Relaxed structures from a DFT study of the reaction H2(g) + Cl* → H* + HCl(g) (exchange with a surface group; the two bonds swap partners) at a surface Si atom on otherwise H-covered 4H-SiC(11-20)

They can include metastable forms and reference structures, such as a clean host or a free molecule. Learned potentials proposed many of the starting structures, and made any amorphous part.

A slab (C40ClH33Si40), relaxed in r2SCAN+rVV10 with the first 32 atoms held:
114
Lattice="10.6518 0 0 0 10.0684 0 0 0 25" pbc="T T F"
H 0.185 2.021 6
H 5.511 2.021 6
H 3.736 4.538 6
H 9.062 4.538 6
H 1.59 7.055 6
H 6.916 7.055 6
H 3.365 9.572 6
H 8.691 9.572 6
H 3.172 2.25 6.335
H 8.498 2.25 6.335
H 1.397 4.767 6.335
H 6.723 4.767 6.335
H 3.929 7.284 6.335
H 9.255 7.284 6.335
H 0.379 9.801 6.335
H 5.704 9.801 6.335
Si 2.663 0 7.217
Si 7.989 0 7.217
C 2.663 1.89 7.217
C 7.989 1.89 7.217
Si 0.888 2.517 7.217
Si 6.213 2.517 7.217
C 0.888 4.407 7.217
C 6.213 4.407 7.217
Si 4.438 5.034 7.217
Si 9.764 5.034 7.217
C 4.438 6.924 7.217
C 9.764 6.924 7.217
Si 0.888 7.551 7.217
Si 6.213 7.551 7.217
C 0.888 9.441 7.217
C 6.213 9.441 7.217
Si 5.316 0.004 8.738
Si 10.643 0.004 8.738
C 0 1.895 8.743
C 5.324 1.895 8.741
Si 3.554 2.52 8.74
Si 8.881 2.521 8.738
C 8.881 4.402 8.744
Si 1.784 5.038 8.74
Si 7.11 5.039 8.737
C 1.777 6.929 8.742
C 7.102 6.929 8.742
Si 3.546 7.554 8.738
Si 8.872 7.556 8.738
C 3.546 9.436 8.745
C 8.872 9.436 8.744
C 3.554 4.402 8.752
Si 2.658 0.004 10.278
Si 7.982 0.003 10.277
C 2.665 1.897 10.277
C 7.987 1.895 10.272
Si 0.891 2.52 10.278
Si 6.214 2.518 10.276
C 0.896 4.406 10.276
C 6.215 4.406 10.272
Si 4.443 5.037 10.288
Si 9.771 5.038 10.277
C 4.436 6.928 10.273
C 9.764 6.93 10.273
Si 0.885 7.554 10.278
Si 6.21 7.555 10.276
C 0.884 9.44 10.273
C 6.208 9.44 10.273
Si 5.318 0.004 11.81
Si 10.643 0.002 11.808
C 5.322 1.892 11.811
C 10.646 1.891 11.81
Si 3.553 2.516 11.819
Si 8.88 2.523 11.806
C 8.876 4.404 11.808
Si 1.775 5.038 11.821
Si 7.113 5.038 11.8
C 1.777 6.927 11.815
C 7.105 6.927 11.81
Si 3.544 7.561 11.803
Si 8.872 7.558 11.808
C 3.548 9.438 11.813
C 8.873 9.439 11.814
C 3.552 4.405 11.855
Si 2.65 0.008 13.337
Si 7.985 0.019 13.338
C 2.636 1.875 13.314
C 7.973 1.891 13.314
Si 0.887 2.523 13.334
Si 6.22 2.521 13.332
C 0.846 4.384 13.31
C 6.199 4.388 13.307
Si 9.76 5.048 13.335
Si 4.484 5.076 13.335
C 4.463 6.931 13.307
C 9.776 6.92 13.317
Si 0.877 7.557 13.337
Si 6.216 7.567 13.331
C 0.906 9.418 13.31
C 6.24 9.427 13.312
H 3.14 2.242 14.214
H 8.477 2.263 14.213
H 1.353 4.73 14.218
H 6.72 4.736 14.208
H 3.958 7.291 14.21
H 9.269 7.288 14.217
H 0.395 9.768 14.217
H 5.728 9.772 14.221
H 5.527 2.044 14.562
H 0.194 2.053 14.572
H 9.066 4.584 14.571
H 1.568 7.088 14.574
H 6.897 7.09 14.571
H 3.34 9.608 14.574
H 8.668 9.628 14.582
Cl 3.715 4.569 15.223
H 6.941 3.143 16.508
H 7.681 3.198 16.544
